Relaxed structures from a DFT study of SiF2CH3 adsorbed on Ni/Si-terminated NiSi(010) (axes b < a < c)

They can include metastable forms and reference structures, such as a clean host or a free molecule. Learned potentials proposed many of the starting structures, and made any amorphous part.

A slab (CF2H3Ni40Si41), relaxed in rev-vdW-DF2 with the first 32 atoms held:
87
Lattice="11.2008 0 0 -5.6004 10.3126 0 0 0 25" pbc="T T F"
Ni 1.742 0.04 6
Ni 7.342 0.04 6
Si -0.473 0.931 6
Si 5.128 0.931 6
Ni 1.058 2.618 6
Ni 6.659 2.618 6
Si 3.273 3.509 6
Si 8.873 3.509 6
Ni 1.742 5.196 6
Ni 7.343 5.196 6
Si -0.473 6.087 6
Si 5.128 6.087 6
Ni 1.058 7.774 6
Ni 6.659 7.774 6
Si -2.328 8.666 6
Si 3.273 8.666 6
Si 2.328 1.647 7.682
Si 7.928 1.647 7.682
Ni -1.058 2.538 7.682
Ni 4.542 2.538 7.682
Si 0.473 4.225 7.682
Si 6.073 4.225 7.682
Ni -1.742 5.117 7.682
Ni 3.858 5.117 7.682
Si -3.273 6.803 7.682
Si 2.328 6.803 7.682
Ni -1.058 7.695 7.682
Ni 4.542 7.695 7.682
Si 0.473 9.382 7.682
Si 6.073 9.382 7.682
Ni -1.742 10.273 7.682
Ni 3.858 10.273 7.682
Si -0.457 0.946 9.334
Ni 1.061 2.633 9.345
Ni 6.644 2.625 9.345
Si 3.267 3.513 9.346
Si 8.853 3.516 9.336
Si 5.147 6.094 9.348
Si 3.247 8.671 9.339
Ni 1.755 0.046 9.36
Ni 7.332 0.049 9.359
Si 5.12 0.92 9.372
Ni 1.748 5.205 9.351
Ni 7.347 5.21 9.365
Si -0.463 6.103 9.352
Ni 1.051 7.789 9.362
Ni 6.675 7.789 9.389
Si -2.315 8.677 9.362
Si 2.341 1.637 11.034
Si 7.924 1.663 11.025
Ni -1.086 2.547 10.999
Ni 4.527 2.537 11.024
Si 0.472 4.205 11.025
Si 6.063 4.206 11.032
Ni -1.721 5.114 11.01
Ni 3.877 5.114 11.014
Si 2.342 6.796 11.04
Ni 4.515 7.702 10.997
Si 6.026 9.408 11.012
Ni 3.855 10.297 10.984
Si -3.224 6.817 11.068
Ni -1.065 7.701 11.058
Si 0.476 9.373 11.067
Ni -1.717 10.265 11.099
Ni 6.629 7.837 12.507
Ni 1.676 0.092 12.556
Ni 7.365 0.099 12.578
Ni 1.048 2.633 12.565
Ni 6.674 2.663 12.593
Ni 1.765 5.2 12.565
Ni 7.342 5.225 12.556
Si -0.345 6.044 12.609
Si 5.215 6.078 12.628
Ni 1.099 7.799 12.594
Si -0.46 0.926 12.675
Si 5.219 0.94 12.681
Si 3.195 3.457 12.678
Si 8.811 3.488 12.672
Si -2.417 8.676 12.746
Si 3.219 8.666 12.651
Si -1.69 8.439 14.982
F -0.073 8.501 15.109
H -1.934 6.016 15.434
F -2.207 9.753 15.765
H -3.397 6.918 15.902
C -2.298 6.944 15.899
H -1.94 6.978 16.94

A slab (CF2H3Ni40Si41), relaxed in rev-vdW-DF2 with the first 32 atoms held:
87
Lattice="11.2008 0 0 -5.6004 10.3126 0 0 0 25" pbc="T T F"
Ni 1.742 0.04 6
Ni 7.342 0.04 6
Si -0.473 0.931 6
Si 5.128 0.931 6
Ni 1.058 2.618 6
Ni 6.659 2.618 6
Si 3.273 3.509 6
Si 8.873 3.509 6
Ni 1.742 5.196 6
Ni 7.343 5.196 6
Si -0.473 6.087 6
Si 5.128 6.087 6
Ni 1.058 7.774 6
Ni 6.659 7.774 6
Si -2.328 8.666 6
Si 3.273 8.666 6
Si 2.328 1.647 7.682
Si 7.928 1.647 7.682
Ni -1.058 2.538 7.682
Ni 4.542 2.538 7.682
Si 0.473 4.225 7.682
Si 6.073 4.225 7.682
Ni -1.742 5.117 7.682
Ni 3.858 5.117 7.682
Si -3.273 6.803 7.682
Si 2.328 6.803 7.682
Ni -1.058 7.695 7.682
Ni 4.542 7.695 7.682
Si 0.473 9.382 7.682
Si 6.073 9.382 7.682
Ni -1.742 10.273 7.682
Ni 3.858 10.273 7.682
Si 5.159 0.939 9.335
Si 3.262 3.525 9.334
Ni 1.743 5.207 9.343
Ni 7.36 5.2 9.342
Si -0.462 6.093 9.343
Si 5.148 6.097 9.34
Si -2.344 8.67 9.349
Ni 1.728 0.05 9.389
Ni 7.355 0.051 9.364
Si -0.483 0.945 9.361
Ni 1.048 2.629 9.36
Ni 6.673 2.632 9.357
Si 8.884 3.496 9.372
Ni 1.058 7.787 9.354
Ni 6.655 7.792 9.366
Si 3.269 8.678 9.356
Si 2.376 1.676 11.009
Ni 4.546 2.561 10.982
Si 0.456 4.218 11.031
Si 6.08 4.24 11.023
Ni -1.728 5.116 11.015
Ni 3.887 5.125 11.004
Si -3.262 6.786 11.034
Si 2.324 6.773 11.03
Ni -1.075 7.688 11.013
Ni 4.52 7.691 11.027
Si 0.454 9.377 11.038
Ni -1.713 10.285 10.989
Si 7.925 1.645 11.069
Ni -1.083 2.528 11.101
Si 6.025 9.391 11.067
Ni 3.866 10.284 11.057
Ni 1.779 0.1 12.499
Ni 7.296 0.07 12.591
Si 5.176 0.941 12.646
Ni 1.12 2.671 12.55
Ni 6.637 2.683 12.581
Ni 1.745 5.204 12.572
Ni 7.332 5.238 12.593
Ni 1.027 7.778 12.562
Ni 6.665 7.807 12.559
Si 3.128 8.628 12.601
Si -2.408 8.656 12.632
Si -0.376 0.937 12.737
Si 3.257 3.498 12.678
Si 8.79 3.517 12.697
Si -0.407 6.033 12.677
Si 5.198 6.068 12.666
Si 10.104 0.655 14.963
F 8.499 0.839 15.115
F 4.785 9.442 15.415
H -0.489 2.843 15.928
H 0.824 1.656 16.137
C -0.266 1.793 16.171
H -0.617 1.587 17.193

A slab (CF2H3Ni40Si41), relaxed in rev-vdW-DF2 with the first 32 atoms held:
87
Lattice="11.2008 0 0 -5.6004 10.3126 0 0 0 25" pbc="T T F"
Ni 1.742 0.04 6
Ni 7.342 0.04 6
Si -0.473 0.931 6
Si 5.128 0.931 6
Ni 1.058 2.618 6
Ni 6.659 2.618 6
Si 3.273 3.509 6
Si 8.873 3.509 6
Ni 1.742 5.196 6
Ni 7.343 5.196 6
Si -0.473 6.087 6
Si 5.128 6.087 6
Ni 1.058 7.774 6
Ni 6.659 7.774 6
Si -2.328 8.666 6
Si 3.273 8.666 6
Si 2.328 1.647 7.682
Si 7.928 1.647 7.682
Ni -1.058 2.538 7.682
Ni 4.542 2.538 7.682
Si 0.473 4.225 7.682
Si 6.073 4.225 7.682
Ni -1.742 5.117 7.682
Ni 3.858 5.117 7.682
Si -3.273 6.803 7.682
Si 2.328 6.803 7.682
Ni -1.058 7.695 7.682
Ni 4.542 7.695 7.682
Si 0.473 9.382 7.682
Si 6.073 9.382 7.682
Ni -1.742 10.273 7.682
Ni 3.858 10.273 7.682
Si 5.148 0.937 9.348
Si 3.246 3.516 9.338
Si 5.142 6.104 9.334
Ni 1.045 7.782 9.344
Ni 6.661 7.79 9.342
Si -2.334 8.67 9.344
Si 3.256 8.673 9.34
Ni 1.747 0.049 9.353
Ni 7.349 0.054 9.366
Si -0.466 0.946 9.356
Ni 1.05 2.632 9.364
Ni 6.676 2.632 9.388
Si 8.886 3.52 9.361
Ni 1.732 5.206 9.358
Ni 7.355 5.202 9.361
Si -0.479 6.076 9.37
Si 2.346 1.641 11.04
Ni 4.515 2.547 10.992
Si 6.024 4.253 11.008
Ni 3.854 5.142 10.985
Si -3.257 6.798 11.03
Si 2.319 6.817 11.027
Ni -1.071 7.692 11.018
Ni 4.513 7.701 11.004
Si 0.463 9.363 11.033
Si 6.076 9.352 11.028
Ni -1.723 10.269 11.012
Ni 3.88 10.271 11.025
Si 7.974 1.659 11.071
Ni -1.066 2.546 11.06
Si 0.474 4.221 11.067
Ni -1.717 5.109 11.096
Ni 6.623 2.685 12.505
Ni 7.28 5.249 12.547
Ni 1.774 0.04 12.562
Ni 7.336 0.071 12.561
Si -0.329 0.89 12.6
Si 5.209 0.924 12.627
Ni 1.102 2.647 12.591
Si 3.221 3.514 12.65
Ni 1.76 5.256 12.581
Ni 1.066 7.817 12.595
Ni 6.655 7.785 12.57
Si 8.779 3.521 12.742
Si -0.392 6.096 12.691
Si 5.144 6.079 12.677
Si -2.395 8.606 12.685
Si 3.2 8.643 12.669
Si -1.695 3.234 14.964
F -0.089 3.403 15.113
F 9.214 1.706 15.406
H -2.283 5.417 15.951
H 7.597 4.237 16.157
C 8.689 4.367 16.186
H -2.156 4.148 17.204

A slab (CF2H3Ni40Si41), relaxed in rev-vdW-DF2 with the first 32 atoms held:
87
Lattice="11.2008 0 0 -5.6004 10.3126 0 0 0 25" pbc="T T F"
Ni 1.742 0.04 6
Ni 7.342 0.04 6
Si -0.473 0.931 6
Si 5.128 0.931 6
Ni 1.058 2.618 6
Ni 6.659 2.618 6
Si 3.273 3.509 6
Si 8.873 3.509 6
Ni 1.742 5.196 6
Ni 7.343 5.196 6
Si -0.473 6.087 6
Si 5.128 6.087 6
Ni 1.058 7.774 6
Ni 6.659 7.774 6
Si -2.328 8.666 6
Si 3.273 8.666 6
Si 2.328 1.647 7.682
Si 7.928 1.647 7.682
Ni -1.058 2.538 7.682
Ni 4.542 2.538 7.682
Si 0.473 4.225 7.682
Si 6.073 4.225 7.682
Ni -1.742 5.117 7.682
Ni 3.858 5.117 7.682
Si -3.273 6.803 7.682
Si 2.328 6.803 7.682
Ni -1.058 7.695 7.682
Ni 4.542 7.695 7.682
Si 0.473 9.382 7.682
Si 6.073 9.382 7.682
Ni -1.742 10.273 7.682
Ni 3.858 10.273 7.682
Si -0.457 0.946 9.334
Ni 1.061 2.633 9.345
Ni 6.644 2.625 9.345
Si 3.267 3.514 9.346
Si 8.853 3.515 9.336
Si 5.147 6.095 9.348
Si 3.247 8.671 9.339
Ni 1.755 0.046 9.36
Ni 7.332 0.049 9.359
Si 5.12 0.92 9.372
Ni 1.748 5.206 9.351
Ni 7.347 5.21 9.365
Si -0.463 6.104 9.352
Ni 1.051 7.79 9.362
Ni 6.675 7.789 9.389
Si -2.315 8.677 9.362
Si 2.341 1.637 11.034
Si 7.924 1.663 11.025
Ni -1.085 2.547 10.998
Ni 4.527 2.537 11.025
Si 0.472 4.204 11.025
Si 6.063 4.206 11.032
Ni -1.722 5.114 11.01
Ni 3.877 5.114 11.015
Si 2.342 6.796 11.04
Ni 4.515 7.703 10.998
Si 6.027 9.408 11.013
Ni 3.855 10.297 10.985
Si -3.224 6.818 11.068
Ni -1.065 7.702 11.057
Si 0.476 9.373 11.067
Ni -1.717 10.265 11.099
Ni 6.629 7.837 12.508
Ni 1.677 0.092 12.556
Ni 7.365 0.099 12.578
Ni 1.047 2.633 12.565
Ni 6.675 2.663 12.593
Ni 1.764 5.201 12.565
Ni 7.343 5.226 12.556
Si -0.347 6.044 12.608
Si 5.216 6.078 12.628
Ni 1.098 7.799 12.594
Si -0.46 0.926 12.675
Si 5.219 0.94 12.681
Si 3.195 3.458 12.678
Si 8.811 3.488 12.672
Si -2.416 8.677 12.747
Si 3.218 8.666 12.651
Si -1.685 8.438 14.981
F -0.068 8.496 15.105
H -1.92 6.014 15.448
F -2.2 9.751 15.767
H -3.391 6.913 15.897
C -2.292 6.944 15.901
H -1.944 6.99 16.945

A slab (CF2H3Ni40Si41), relaxed in rev-vdW-DF2 with the first 32 atoms held:
87
Lattice="11.2008 0 0 -5.6004 10.3126 0 0 0 25" pbc="T T F"
Ni 1.742 0.04 6
Ni 7.342 0.04 6
Si -0.473 0.931 6
Si 5.128 0.931 6
Ni 1.058 2.618 6
Ni 6.659 2.618 6
Si 3.273 3.509 6
Si 8.873 3.509 6
Ni 1.742 5.196 6
Ni 7.343 5.196 6
Si -0.473 6.087 6
Si 5.128 6.087 6
Ni 1.058 7.774 6
Ni 6.659 7.774 6
Si -2.328 8.666 6
Si 3.273 8.666 6
Si 2.328 1.647 7.682
Si 7.928 1.647 7.682
Ni -1.058 2.538 7.682
Ni 4.542 2.538 7.682
Si 0.473 4.225 7.682
Si 6.073 4.225 7.682
Ni -1.742 5.117 7.682
Ni 3.858 5.117 7.682
Si -3.273 6.803 7.682
Si 2.328 6.803 7.682
Ni -1.058 7.695 7.682
Ni 4.542 7.695 7.682
Si 0.473 9.382 7.682
Si 6.073 9.382 7.682
Ni -1.742 10.273 7.682
Ni 3.858 10.273 7.682
Si 5.158 0.938 9.336
Si 3.26 3.524 9.334
Ni 1.742 5.207 9.347
Ni 7.361 5.2 9.344
Si -0.463 6.093 9.344
Si 5.15 6.095 9.336
Si -2.344 8.671 9.349
Ni 1.729 0.05 9.389
Ni 7.354 0.052 9.361
Si -0.483 0.945 9.361
Ni 1.048 2.629 9.359
Ni 6.673 2.631 9.358
Si 8.885 3.497 9.374
Ni 1.056 7.787 9.352
Ni 6.657 7.792 9.365
Si 3.266 8.68 9.352
Si 2.373 1.674 11.013
Ni 4.545 2.559 10.982
Si 0.458 4.213 11.035
Si 6.075 4.242 11.022
Ni -1.726 5.118 11.021
Ni 3.885 5.127 10.998
Si -3.262 6.786 11.034
Si 2.328 6.782 11.028
Ni -1.075 7.69 11.015
Ni 4.521 7.691 11.011
Si 0.458 9.376 11.039
Ni -1.714 10.283 10.993
Si 7.922 1.64 11.069
Ni -1.083 2.527 11.105
Si 6.023 9.393 11.065
Ni 3.865 10.283 11.055
Ni 1.773 0.097 12.502
Ni 7.299 0.066 12.595
Si 5.178 0.936 12.646
Ni 1.123 2.669 12.559
Ni 6.631 2.683 12.577
Ni 1.753 5.208 12.566
Ni 7.325 5.241 12.591
Ni 1.036 7.783 12.565
Ni 6.658 7.806 12.555
Si 3.144 8.624 12.609
Si -2.415 8.653 12.634
Si -0.382 0.935 12.742
Si 3.261 3.501 12.676
Si 8.778 3.518 12.686
Si -0.396 6.04 12.669
Si 5.188 6.071 12.668
Si 10.089 0.707 14.977
F 8.472 0.782 15.101
H 4.712 8.597 15.446
F -0.588 2.022 15.754
H -5.018 9.49 15.908
C 5.083 9.525 15.905
H 4.727 9.57 16.946
